Relaxed surfaces of TlPb2Se3 (Immm)

Miller indices refer to the conventional cell with roughly a = 4.4 Å, b = 6.1 Å, c = 13.2 Å. A slab's termination, or an adsorbate's site, needn't be the most stable one. Unless it was free, the lattice is the bulk crystal's, which may come from another functional.

A (103) slab with O added as an adsorbate (1 O, 6 Pb, 9 Se and 3 Tl atoms), relaxed in RPBE with the first 12 atoms held:
19
Lattice="6.1849 0 0 -3.0924 9.5147 0 0 0 20.9029" pbc="T T F"
Se 0 3.339 6.039
Tl 3.092 3.438 5.999
Se 3.092 6.663 6.092
Pb 0 6.36 6.225
Pb 0 0.044 6.259
Se 3.092 0.122 6.55
Se 0 6.448 9.12
Se 0 0.134 9.201
Tl 3.092 0.134 9.201
Pb 0 3.349 9.158
Pb 3.092 6.433 9.245
Se 3.092 3.333 9.283
O -0.309 2.634 11.627
Se 3.031 0.277 11.885
Pb 0.042 0.225 12.2
Pb 3.411 3.392 12.211
Se 3.21 6.58 12.314
Tl 0.136 6.456 12.429
Se 0.477 3.256 13.204

A (103) slab with O added as an adsorbate (1 O, 6 Pb, 9 Se and 3 Tl atoms), relaxed in RPBE with the first 12 atoms held:
19
Lattice="6.1849 0 0 -3.0924 9.5147 0 0 0 20.9029" pbc="T T F"
Se 0 3.339 6.039
Tl 3.092 3.438 5.999
Se 3.092 6.663 6.092
Pb 0 6.36 6.225
Pb 0 0.044 6.259
Se 3.092 0.122 6.55
Se 0 6.448 9.12
Se 0 0.134 9.201
Tl 3.092 0.134 9.201
Pb 0 3.349 9.158
Pb 3.092 6.433 9.245
Se 3.092 3.333 9.283
Se 0.128 9.378 11.865
Pb 0.034 0.149 12.15
Pb 3.151 3.176 12.201
Se 2.253 6.723 12.268
Se 0.065 3.118 12.412
O 3.493 5.478 12.769
Tl -0.406 5.796 13.889

A (103) slab (6 Pb, 9 Se and 3 Tl atoms), relaxed in RPBE with the first 12 atoms held:
18
Lattice="6.1849 0 0 -3.0924 9.5147 0 0 0 20.9029" pbc="T T F"
Se 0 3.339 6.039
Tl 3.092 3.438 5.999
Se 3.092 6.663 6.092
Pb 0 6.36 6.225
Pb 0 0.044 6.259
Se 3.092 0.122 6.55
Se 0 6.448 9.12
Se 0 0.134 9.201
Tl 3.092 0.134 9.201
Pb 0 3.349 9.158
Pb 3.092 6.433 9.245
Se 3.092 3.333 9.283
Se 3.093 0.145 11.854
Pb 0 0.221 12.145
Pb 3.09 3.423 12.183
Se 0.004 3.126 12.334
Tl -0.003 6.32 12.397
Se 3.088 6.449 12.366
